Relaxed surfaces of Cs4Te3S3 (P21)

Miller indices refer to the conventional cell with roughly a = 8.0 Å, b = 8.3 Å, c = 11.5 Å, beta = 90.3°. A slab's termination, or an adsorbate's site, needn't be the most stable one. Unless it was free, the lattice is the bulk crystal's, which may come from another functional.

A (010) slab (16 Cs, 12 S and 12 Te atoms), relaxed in r2SCAN+rVV10 with the first 17 atoms held:
40
Lattice="7.9891 0 0 -0.0231 11.4952 0 0 0 31.7328" pbc="T T F"
Cs 6.242 1.786 12.747
Cs 1.992 7.412 12.725
S 4.112 4.772 13.819
S 7.806 4.864 13.839
S 0.011 10.471 13.806
Te 3.986 10.515 13.932
Cs 1.857 2.152 15.139
Cs 6.08 7.709 15.294
Te 6.152 0.369 16.439
Te 2.021 6.079 16.514
Cs 5.974 4.083 16.85
Cs 1.724 9.71 16.872
S 7.955 1.024 17.93
S 3.854 6.723 17.943
S 0.16 6.631 17.964
Te 3.98 0.981 18.056
Cs 6.109 9.343 19.264
Te 6.432 0.553 8.222
Te 2.037 6.154 8.385
Cs 6.061 4.253 8.637
Cs 1.708 9.761 8.593
Te 4.047 1.019 9.49
S 0.164 6.738 9.76
S 3.882 6.751 9.783
S 0.09 1.082 9.879
Cs 6.07 9.371 10.909
Cs 1.981 3.775 11.156
Te 1.808 11.133 12.321
Te 5.946 5.432 12.396
Cs 1.885 3.773 19.349
Te 6.005 5.343 20.586
Te 1.843 11.055 20.667
Cs 6.255 1.71 21.029
Cs 2.042 7.378 20.965
S 4.16 4.745 22.015
S -0.02 10.38 22.047
S 7.857 4.813 22.055
Te 3.953 10.516 22.39
Cs 2.034 2.234 23.26
Cs 6.2 7.595 23.421

A (10-1) slab (16 Cs, 12 S and 12 Te atoms), relaxed in r2SCAN+rVV10:
40
Lattice="8.2491 0 0 0 14.012 0 0 0 28.618" pbc="T T F"
Te 8.135 11.176 7.933
Cs 1.027 0.878 8.374
Cs 1.171 7.594 8.376
S 8.151 4.233 8.466
Te 6.578 12.671 9.635
Te 6.682 5.657 9.713
Cs 2.817 4.471 10.444
Cs 2.842 11.405 10.445
S 3.753 0.746 10.538
S 3.779 7.817 10.683
Cs 6.809 2.386 11.353
S 8.007 13.021 11.542
S 8.033 6.12 11.649
Cs 6.828 9.482 11.608
Te 2.234 1.306 12.351
Te 2.325 8.402 12.521
S 3.808 9.949 13.662
Cs 5.132 13.301 13.714
Te 3.887 3.046 13.766
Cs 5.264 6.597 13.894
Cs 1.14 11.984 14.724
Te 8.011 1.522 14.852
Cs 1.007 5.279 14.904
S 7.933 8.632 14.956
Te 6.45 10.178 16.097
Te 6.358 3.262 16.267
Cs 2.704 9.098 17.01
S 3.908 12.46 16.969
S 3.883 5.56 17.076
Cs 2.684 2.182 17.265
S 7.904 10.763 17.935
S 7.878 3.822 18.08
Cs 6.941 0.098 18.174
Cs 6.967 7.175 18.173
Te 2.558 12.923 18.905
Te 2.454 5.909 18.983
S 4.026 0.336 20.152
Cs 5.152 3.691 20.244
Cs 5.295 10.986 20.242
Te 4.011 7.404 20.685

A (010) slab (32 Cs, 24 S and 24 Te atoms), relaxed in r2SCAN+rVV10 with the first 38 atoms held:
80
Lattice="11.4952 0 0 0.0322 15.9782 0 0 0 32.8781" pbc="T T F"
Te 5.421 2.033 13.535
Te 11.139 6.153 13.46
Te 5.437 10.022 13.535
Te 11.155 14.142 13.46
Cs 1.789 1.743 13.893
Cs 7.424 5.982 13.871
Cs 1.805 9.732 13.893
Cs 7.44 13.971 13.871
S 4.864 0.173 14.985
S 4.78 3.868 14.964
S 10.487 7.957 14.951
S 4.881 8.162 14.985
S 4.796 11.857 14.964
S 10.503 15.946 14.951
Te 10.523 3.982 15.077
Te 10.539 11.972 15.077
Cs 2.164 6.128 16.284
Cs 2.18 14.117 16.284
Cs 7.712 1.893 16.439
Cs 7.728 9.882 16.439
Te 0.373 1.836 17.584
Te 0.389 9.825 17.584
Te 6.091 5.956 17.66
Te 6.107 13.945 17.66
Cs 4.087 2.007 17.995
Cs 9.722 6.246 18.017
Cs 4.103 9.996 17.995
Cs 9.738 14.235 18.017
S 1.024 0.032 19.076
S 6.732 4.121 19.089
S 6.647 7.816 19.109
S 1.04 8.021 19.076
S 6.748 12.11 19.089
S 6.663 15.805 19.109
Te 0.989 4.007 19.202
Te 1.005 11.996 19.202
Cs 9.347 1.861 20.409
Cs 9.363 9.851 20.409
Cs 8.431 10.612 8.52
Te 0.457 9.258 9.109
Te 0.631 1.647 9.3
Te 6.125 6.138 9.32
Te 6.167 13.884 9.464
Cs 9.743 6.048 9.749
Cs 9.812 14.661 9.741
Cs 4.274 1.942 9.808
Cs 3.962 9.787 9.979
Te 0.611 11.837 10.159
S 6.916 8.069 10.519
Te 1.092 3.989 10.659
S 6.698 4.33 10.772
S 6.762 15.749 10.831
S 6.57 12.01 10.909
S 1.224 15.921 10.89
S 1.001 7.864 10.977
Cs 9.407 1.954 12.108
Cs 9.473 9.764 12.24
Cs 3.817 6.002 12.299
Cs 3.7 13.926 12.284
Cs 3.772 14.177 20.508
Cs 3.831 6.071 20.574
Te 11.063 6.042 21.712
Te 5.34 2.014 21.757
Te 11.026 14.09 21.794
Te 5.302 10.009 21.89
Cs 1.717 1.756 22.247
Cs 1.696 9.795 22.16
Cs 7.329 13.773 22.311
Cs 7.414 6.239 22.476
S 4.434 11.911 23.04
S 10.557 7.908 23.116
S 4.791 0.153 23.204
S 4.773 3.862 23.182
S 4.598 8.157 23.229
S 10.406 15.973 23.177
Te 10.468 3.972 23.464
Te 10.466 11.99 23.483
Cs 2.032 6.13 24.486
Cs 2.095 13.968 24.495
Cs 7.569 1.779 24.611

A (101) slab (16 Cs, 12 S and 12 Te atoms), relaxed in r2SCAN+rVV10:
40
Lattice="8.2491 0 0 0 13.9856 0 0 0 28.9117" pbc="T T F"
Cs 4.868 6.253 8.284
S 4.148 10.015 8.319
Cs 5.165 13.35 8.539
S 4.028 2.849 8.582
Te 2.491 8.742 9.481
Te 2.515 1.466 9.8
Te 8.073 6.259 10.414
Cs 6.997 9.853 10.401
Cs 6.897 2.574 10.606
S 7.87 13.277 10.82
S 3.864 0.942 11.729
Te 3.921 7.963 11.712
Cs 2.644 11.645 11.837
Cs 2.728 4.388 12.001
Te 6.432 5.653 12.587
Te 6.419 12.689 12.667
S 7.889 4.111 13.791
S 7.886 11.137 13.81
Cs 1.088 0.654 13.882
Cs 0.983 7.663 14.079
Cs 5.107 2.106 14.833
Cs 5.212 9.116 15.03
S 3.764 5.658 15.121
S 3.762 12.618 15.102
Te 2.294 11.066 16.245
Te 2.307 4.116 16.325
Cs 6.852 5.381 16.91
Cs 6.769 12.11 17.075
Te 8.046 1.807 17.2
S 7.988 8.827 17.183
S 3.746 10.478 18.092
Cs 2.773 7.195 18.306
Te 3.948 3.51 18.498
Cs 2.873 13.902 18.51
Te 6.639 8.303 19.112
Te 6.616 1.028 19.431
S 8.153 6.92 20.33
Cs 1.04 10.405 20.373
Cs 0.744 3.516 20.628
S 0.023 13.739 20.593

A (11-1) slab (16 Cs, 12 S and 12 Te atoms), relaxed in r2SCAN+rVV10 with the first 14 atoms held:
40
Lattice="11.4836 0 0 -5.5741 12.8556 0 0 0 25.868" pbc="T T F"
S -2.672 9.651 11.477
Te 0.053 3.398 11.61
Cs 3.738 4.306 11.625
Cs 0.766 10.697 11.823
S 3.026 7.996 12.324
Cs 2.417 0.281 12.381
S 5.738 1.551 12.398
Cs -0.426 7.005 12.546
Cs 6.498 7.725 13.322
Cs 9.131 1.274 13.546
S 8.653 4.689 14.091
S 5.81 11.108 14.181
Te 6.328 4.218 14.614
Te 3.507 10.676 14.759
Cs 1.079 5.04 8.25
Cs -1.736 11.361 8.303
S 2.719 1.837 9.084
S -0.188 8.242 9.156
Te 0.337 1.639 9.486
Te 8.563 0.398 9.741
Te -2.537 8.071 9.657
Te 5.921 1.137 10.04
S 5.685 6.927 9.984
Te 3.386 7.592 9.988
Cs 7.894 4.209 10.654
Cs 5.425 10.492 10.678
Te -2.265 10.078 14.941
S 0.055 9.388 15.012
Te 3.092 2.886 15.089
Te 0.418 3.667 15.07
Cs 2.513 6.667 15.722
Cs -0.021 12.8 15.865
S 3.352 12.19 16.652
Te 6.052 5.798 16.906
Cs -1.779 7.072 16.92
Cs 0.859 0.55 16.972
Cs 8.585 2.902 17.265
S -2.547 10.687 17.256
S 0.184 4.291 17.397
Cs 5.727 9.553 17.404

A (111) slab (24 Cs, 18 S and 18 Te atoms), relaxed in r2SCAN+rVV10 with the first 25 atoms held:
60
Lattice="11.4836 0 0 5.5419 12.8407 0 0 0 31.1281" pbc="T T F"
Cs 5.455 3.362 12.52
Te 11.52 8.652 12.593
Cs 7.948 9.925 12.663
Cs 15.206 9.185 13.328
Cs 12.249 2.585 13.417
Te 3.019 5.626 14.269
S 5.595 12.103 14.374
Te 11.83 5.98 14.931
Te 14.742 12.451 14.914
Te 6.312 6.743 15.054
S 8.637 7.444 15.115
Te 3.507 0.225 15.164
S 5.81 0.946 15.162
Cs 8.326 3.604 15.702
Cs 11.041 10.071 16.038
S 11.647 4.354 16.727
S 14.493 10.844 16.696
Cs 6.482 9.884 17.079
Cs 3.557 3.27 17.196
S 8.796 12.515 17.51
Cs 11.38 0.805 17.657
Te 5.962 6.094 17.73
Cs 13.873 7.367 17.801
Cs 9.648 6.627 18.465
Cs 6.691 0.027 18.554
Cs 9.667 11.893 8.277
Cs 6.631 5.158 8.378
Te 8.558 8.358 8.996
S 5.481 2.047 9.29
Te 5.873 8.541 9.727
Te 3.129 2.146 9.853
Te 11.99 9.31 9.957
S 14.304 9.943 10.034
S 11.402 3.388 10.119
Te 9.121 2.693 10.155
Cs 13.805 6.164 10.531
Cs 16.623 12.555 10.807
S 5.746 6.889 11.48
S 3.038 0.464 11.574
Cs 12.14 12.484 11.886
Cs 9.171 5.878 11.959
S 8.799 2.282 12.506
Te 8.911 3.023 19.44
S 11.525 9.532 19.497
Te 9.209 9.884 20.109
Te 6.263 3.37 20.208
S 3.022 4.895 20.245
Te 14.951 10.552 20.194
Te 12.206 4.136 20.3
S 5.769 11.282 20.251
Cs 2.913 1.184 20.939
Cs 5.659 7.811 21.213
S 9.09 8.335 21.955
S 6.224 1.794 22.051
Cs 12.583 7.263 22.134
Cs 9.74 0.601 22.353
S 14.67 9.969 22.525
Cs 11.473 11.195 22.643
Cs 8.53 4.865 22.727
Te 12.035 3.531 23.015

A (011) slab (16 Cs, 12 S and 12 Te atoms), relaxed in r2SCAN+rVV10 with the first 16 atoms held:
40
Lattice="7.9891 0 0 -0.0231 14.1488 0 0 0 29.2265" pbc="T T F"
S 7.955 10.279 12.288
Te 3.98 10.317 12.415
Cs 6.104 4.833 12.95
Cs 1.747 7.379 13.066
S 7.83 1.674 13.427
S 4.135 1.588 13.464
Cs 6.242 12.685 14.335
Te 2.044 4.221 14.892
Cs 6.132 8.476 15.223
Te 1.837 10.683 15.239
S 0.183 5.515 15.748
S 3.878 5.578 15.677
Cs 1.88 0.229 16.064
Cs 5.997 2.795 16.328
S 0.034 11.02 16.833
Te 4.009 11.128 16.91
Te 2.096 13.942 8.179
Cs 6.227 3.441 8.443
Te 1.636 5.92 8.549
S 0.183 0.706 9.256
S 3.964 0.844 9.29
Cs 1.74 9.476 9.44
Cs 5.969 12.261 9.663
Te 4.05 6.33 9.811
S 7.958 6.205 10.252
Cs 2.029 3.159 11.047
Te 6.154 8.895 11.409
Te 5.968 1.262 11.934
Cs 1.924 13.412 11.893
Cs 2.029 7.86 17.644
Te 6.156 13.797 18.331
Te 6.025 6.064 18.449
Cs 1.978 4.109 18.592
S 0.01 1.13 18.938
Te 3.976 0.969 19.349
Cs 6.044 9.448 19.669
Cs 1.561 12.337 19.664
S 4.208 6.451 19.976
S 7.849 6.511 19.966
Cs 6.222 3.559 21.025

A (012) slab (24 Cs, 18 S and 18 Te atoms), relaxed in r2SCAN+rVV10 with the first 20 atoms held:
60
Lattice="7.9891 0 0 -0.0231 20.1079 0 0 0 30.0328" pbc="T T F"
Cs 1.88 5.663 12.906
Cs 6.104 15.735 13.151
Te 1.86 1.905 13.359
Te 5.968 12.042 13.371
Cs 1.909 10.109 14.011
Cs 6.132 19.927 14.079
S 0.057 2.754 14.75
S 4.135 12.846 14.717
S 7.83 12.915 14.653
Te 4.032 2.882 14.786
Te 6.175 5.71 15.112
Te 2.044 15.804 15.186
S 7.978 7.309 15.427
Te 4.004 7.387 15.535
S 3.878 17.346 15.474
S 0.183 17.31 15.561
Cs 2.039 0.118 16.642
Cs 6.266 10.259 16.555
Cs 5.997 14.939 17.015
Cs 1.77 4.834 17.127
Cs 1.467 18.862 8.416
Cs 5.953 8.937 8.615
Te 5.997 5.362 8.704
Te 1.612 15.234 8.66
Cs 1.79 3.474 9.347
Cs 6.225 13.108 9.533
Te 4.02 16.138 9.64
S 7.853 6.245 9.941
S 4.144 6.035 10.059
S 0.005 16.087 10.229
Te 6.086 19.168 10.337
Te 2.067 9.162 10.37
Te 3.919 0.722 10.607
S 7.958 0.509 10.949
S 0.166 10.579 10.857
S 3.935 10.609 10.91
Cs 6.226 3.472 11.824
Cs 2.06 13.448 11.899
Cs 6.049 8.183 12.376
Cs 1.983 18.151 12.414
Cs 2.038 12.451 17.606
Cs 6.22 2.376 17.749
Te 6.004 18.789 18.099
Te 1.986 8.683 18.162
Cs 1.959 16.926 18.712
Cs 6.153 6.617 18.754
S 4.162 19.582 19.431
S 7.821 19.647 19.444
S 0.089 9.456 19.455
Te 4.064 9.609 19.774
Te 6.104 12.604 19.898
S 7.959 14.192 19.908
Te 2.047 2.509 19.96
S 3.913 4.055 19.966
S 0.138 3.977 20.263
Te 3.915 14.194 20.493
Cs 2.02 6.644 21.246
Cs 6.298 16.935 21.213
Cs 5.873 1.659 21.526
Cs 1.427 11.663 21.697

A (110) slab (16 Cs, 12 S and 12 Te atoms), relaxed in r2SCAN+rVV10 with the first 12 atoms held:
40
Lattice="11.4952 0 0 0.0161 11.4836 0 0 0 28.4688" pbc="T T F"
Cs 7.728 0.092 13.376
Cs 3.815 5.979 13.525
S 6.663 8.221 13.749
S 4.796 2.526 13.768
Te 10.539 2.524 13.929
S 1.056 8.387 13.873
Te 0.405 10.713 14.131
Te 11.155 5.196 14.363
Cs 7.44 4.782 14.526
Cs 4.119 10.537 14.54
Cs 9.379 8.702 16.115
Cs 2.18 3.149 16.31
Te 10.713 8.64 8.064
Te 11.11 11.268 8.677
Cs 7.465 10.537 8.848
Cs 9.193 3.427 10.404
Cs 2.108 8.989 10.586
S 10.251 0.006 10.931
S 4.93 11.4 11.111
S 6.642 5.626 11.154
Te 6.059 7.918 11.443
Cs 1.802 1.763 11.481
Te 5.386 2.274 11.454
Te 0.641 5.41 11.696
Cs 9.688 8.055 11.787
S 4.814 5.433 16.811
Te 0.948 11.048 16.847
S 6.772 11.239 16.77
Te 6.011 2.048 17.019
Cs 1.81 7.365 17.235
Te 5.474 7.743 17.153
S 10.413 5.424 17.496
Cs 9.567 1.849 17.911
Cs 4.113 11.227 19.18
Cs 7.53 5.544 19.302
S 6.301 2.355 19.397
S 4.895 7.92 19.47
S 0.958 2.86 19.571
Te 11.382 4.979 19.679
Cs 3.774 4.666 20.127

A (001) slab (8 Cs, 6 S and 6 Te atoms), relaxed in r2SCAN+rVV10 with the first 8 atoms held:
20
Lattice="7.9891 0 0 0 8.2491 0 0 0 26.2405" pbc="T T F"
S 7.83 3.863 11.034
S 4.135 3.843 11.127
Cs 5.997 6.874 11.815
Cs 1.909 1.193 12.112
Cs 1.88 5.163 13.747
Cs 6.266 2.771 14.113
S 7.978 7.955 14.874
Te 4.004 8.08 14.918
Cs 5.95 5.507 8.337
Cs 2.022 2.606 8.545
S 0.118 8.028 9.227
S 3.844 8.033 9.305
Te 1.973 6.565 9.731
Te 5.969 2.411 10.458
Te 6.169 6.431 15.517
Te 2.027 2.417 16.364
S 0.156 3.917 16.736
Te 4.169 4.033 17.096
Cs 1.729 6.775 17.633
Cs 6.399 1.189 17.748

A (100) slab (16 Cs, 12 S and 12 Te atoms), relaxed in r2SCAN+rVV10:
40
Lattice="8.2491 0 0 0 11.4952 0 0 0 32.3825" pbc="T T F"
Te 7.954 11.011 8.104
S 3.915 6.283 8.579
Cs 2.874 9.606 9.906
Cs 6.911 7.534 10.011
Cs 5.251 3.632 10.41
Te 2.485 5.99 10.437
Te 6.551 11.215 10.431
Cs 1.118 2.127 10.514
S 8.093 10.399 12.111
S 3.81 0.831 12.195
S 3.938 6.742 12.217
S 7.905 4.892 12.319
Cs 6.881 1.762 13.937
Te 2.261 0.331 14.013
Cs 1.133 7.729 14.117
Cs 5.152 9.387 14.063
Cs 2.685 4.121 14.233
Te 6.446 5.418 14.196
S 7.899 4.767 16.017
Te 3.916 1.017 16.142
Te 8.041 10.526 16.241
S 3.774 6.777 16.366
Cs 6.809 7.422 18.15
Te 2.321 6.126 18.186
Cs 1.028 2.156 18.319
Cs 5.257 3.814 18.266
Cs 2.756 9.781 18.445
Te 6.386 11.212 18.37
S 3.78 6.651 20.064
S 8.063 4.802 20.166
S 7.934 10.712 20.188
S 3.969 1.144 20.271
Te 6.61 5.553 21.945
Cs 5.243 9.416 21.868
Te 2.426 0.328 21.952
Cs 1.126 7.911 21.973
Cs 2.786 4.009 22.371
Cs 6.998 1.938 22.476
S 8.039 5.261 23.804
Te 3.83 0.532 24.278

A (10-2) slab (24 Cs, 18 S and 18 Te atoms), relaxed in r2SCAN+rVV10 with the first 40 atoms held:
60
Lattice="8.2491 0 0 0 19.7024 0 0 0 33.6806" pbc="T T F"
Te 6.538 17.797 12.476
S 3.843 0.555 12.635
Te 3.956 10.316 12.564
Cs 1.039 12.724 12.851
Cs 6.874 2.469 13.162
Cs 2.749 16.996 13.542
Cs 5.163 6.741 13.853
Te 8.08 9.149 14.14
S 7.967 18.91 14.069
Te 2.414 1.668 14.228
S 3.863 3.502 14.865
Te 6.463 11.27 14.91
S 3.83 13.602 14.871
Cs 1.193 5.811 15.197
Cs 6.896 15.437 15.251
Cs 2.771 10.517 16.114
Cs 5.318 0.441 16.168
S 7.988 2.749 16.5
S 7.955 12.351 16.494
Te 2.339 14.684 16.455
Te 6.538 4.583 17.137
Te 3.956 16.805 17.225
S 3.843 7.043 17.296
Cs 1.039 19.213 17.512
Cs 6.874 8.958 17.823
Cs 2.749 3.782 18.203
Cs 5.163 13.23 18.514
S 7.967 5.696 18.73
Te 8.08 15.637 18.801
Te 2.414 8.157 18.889
S 3.83 0.388 19.532
S 3.863 9.99 19.526
Te 6.463 17.758 19.572
Cs 6.896 2.223 19.913
Cs 1.193 12.299 19.858
Cs 5.318 6.929 20.829
Cs 2.771 17.005 20.775
Te 2.339 1.47 21.116
S 7.988 9.238 21.161
S 7.955 18.84 21.155
Cs 1.284 6.318 8.507
Te 8.228 2.798 8.962
Te 6.613 4.719 10.105
S 3.937 6.896 10.448
Cs 6.732 8.815 10.633
Cs 1.064 19.227 10.667
Cs 2.914 3.752 11.333
S 8.035 5.718 11.777
Te 2.36 8.19 11.809
S 8.033 16.055 11.782
Te 6.561 11.037 21.855
S 3.924 13.41 21.928
Te 3.941 3.467 22.136
Cs 7.039 15.486 22.414
Cs 2.566 10.18 22.798
Cs 5.062 19.535 23.052
S 8.098 12.296 23.262
Te 2.586 14.576 23.557
S 4.142 16.266 24.252
Cs 5.417 13.059 25.152

A (11-3) slab (32 Cs, 24 S and 24 Te atoms), relaxed in r2SCAN+rVV10 with the first 30 atoms held:
80
Lattice="11.4836 0 0 -5.2066 20.7153 0 0 0 30.3726" pbc="T T F"
Te 5.978 10.003 12.629
S 5.978 16.98 12.614
S -2.304 20.143 12.6
Te 3.035 6.511 12.657
S 3.095 12.354 14.144
S -0.1 2.033 14.227
S 0.18 8.789 14.229
S 3.393 19.125 14.156
Cs -3.152 15.008 14.559
Cs 5.471 4.49 14.682
Cs 8.343 7.678 14.843
Te 0.77 12.204 14.832
Cs -0.059 18.375 14.84
Te 9.081 1.944 14.943
Cs -4.618 19.384 15.157
Cs 3.573 9.118 15.363
Cs 4.106 15.574 15.377
Te 3.291 1.618 15.521
Cs 0.782 5.282 15.567
Te 6.288 11.987 15.574
S 5.627 1.039 15.799
S 8.828 4.202 15.785
Te -2.523 11.285 15.842
Te 0.42 14.778 15.813
S 3.042 3.184 17.34
S -2.463 17.128 17.329
S 5.826 6.807 17.412
S 6.105 13.563 17.413
Cs 2.773 19.782 17.744
Cs -0.087 9.265 17.867
Cs 7.57 5.807 8.523
Cs -1.065 16.514 8.522
Te 9.043 2.11 9.026
Te -1.87 12.977 9.131
Te 6.321 2.437 9.163
S 0.368 12.303 9.564
S -2.449 14.435 10.969
S 5.934 3.839 11.082
S 8.698 7.436 11.264
S 0.275 17.868 11.279
Cs 2.358 10.151 11.452
Cs 5.792 20.375 11.494
Cs 5.7 13.625 11.609
Cs 2.608 2.807 11.735
Te 6.3 7.428 11.684
Te -2.088 17.889 11.786
Cs -1.813 10.713 12.027
Cs 0.926 14.611 12.03
Cs 9.283 4.227 12.167
Cs 6.398 0.396 12.256
Te 3.652 17.571 12.348
Te 0.356 7.203 12.435
Cs -0.325 2.429 17.996
Cs 2.85 12.473 17.977
Te 6.692 16.992 18.032
Te 3.523 6.695 18.142
Cs 6.406 3.456 18.404
Cs -2.062 13.852 18.562
Te 9.241 6.342 18.715
Cs -1.432 20.528 18.68
Cs 6.778 10.193 18.797
Te 0.814 16.699 18.799
S 0.073 5.779 19.096
S 3.3 8.924 19.089
Te 3.481 16.022 19.225
Te 6.385 19.512 19.184
S 8.657 1.38 20.282
S 0.377 11.659 20.326
S 8.988 7.975 20.482
S 0.557 18.368 20.558
Cs 5.734 6.991 20.988
Cs -2.605 17.068 21.002
Te 6.521 1.217 21.405
Cs 0.803 8.393 21.484
Te -1.742 11.627 21.496
Cs 9.661 4.32 21.778
Cs 3.704 18.963 21.757
Cs 1.176 14.575 21.935
S -2.107 13.902 22.128
Te 6.065 3.652 22.58

A (10-3) slab (24 Cs, 18 S and 18 Te atoms), relaxed in r2SCAN+rVV10 with the first 20 atoms held:
60
Lattice="8.2491 0 0 0 26.6024 0 0 0 25.1018" pbc="T T F"
S 3.83 7.678 11.642
Te 8.08 3.166 11.703
Cs 6.896 9.552 11.695
S 7.988 16.676 11.696
S 3.843 21.043 11.727
Cs 5.163 0.745 11.842
Cs 5.318 14.345 11.773
Cs 6.874 23.021 11.91
Te 6.538 18.593 12.002
Te 6.463 5.389 12.09
Te 2.339 9.021 13.012
Te 2.414 22.419 13.1
Cs 2.749 17.991 13.192
Cs 1.193 0.064 13.328
Cs 1.039 13.665 13.26
Cs 2.771 4.858 13.406
Te 3.956 11.244 13.399
S 7.967 19.969 13.375
S 3.863 24.336 13.406
S 7.955 6.731 13.46
Cs 7.058 1.907 8.139
Te 8.223 22.31 8.054
S 4.071 0.347 8.404
S 8.196 9.198 8.407
Te 6.922 11.248 8.412
S 4.029 13.93 8.446
Cs 7.039 15.495 8.419
Cs 5.214 7.538 8.513
Te 6.702 24.588 8.538
Cs 5.013 20.481 8.608
Te 2.574 1.893 9.446
Te 2.658 15.52 9.562
Cs 2.691 11.039 9.669
Te 4.192 4.134 9.76
Cs 2.728 24.223 9.829
S 4.186 17.378 9.899
Cs 1.121 6.375 10.021
Cs 1.252 19.4 10.029
S 7.872 12.549 10.194
S 7.905 25.835 10.202
S 3.747 1.86 14.908
S 3.781 15.177 14.9
Cs 5.246 8.035 15.08
Cs 5.376 21.612 15.073
S 0.061 23.634 15.203
Te 0.068 10.275 15.342
Cs 6.853 16.789 15.273
Cs 6.816 3.37 15.433
Te 6.782 25.492 15.54
Te 6.699 12.517 15.656
Cs 0.889 20.531 16.493
Cs 1.089 6.872 16.589
Te 2.578 16.424 16.563
S 8.154 0.48 16.655
Te 2.798 3.161 16.69
S 4.071 5.211 16.694
S 8.196 14.063 16.698
Cs 2.914 25.517 16.683
Cs 2.933 12.503 16.962
Te 4.099 18.702 17.047
